Relaxed crystal structures

SbAs3Te6 (Cm), relaxed in r2SCANh:
{"group": "Cm", "cell": {"a": 15.15, "b": 4.076, "c": 10.412, "beta": 94.52}, "sites": [["Sb", "2a", 0.205, 0, 0.145], ["As", "2a", 0.7937, 0, 0.8617], ["As", "2a", 0.6209, 0, 0.4458], ["As", "2a", 0.3758, 0, 0.5772], ["Te", "2a", 0.0362, 0, 0.3131], ["Te", "2a", 0.9546, 0, 0.7185], ["Te", "2a", 0.7774, 0, 0.3544], ["Te", "2a", 0.2235, 0, 0.6793], ["Te", "2a", 0.3712, 0, 0.0251], ["Te", "2a", 0.629, 0, 0.9625]]}
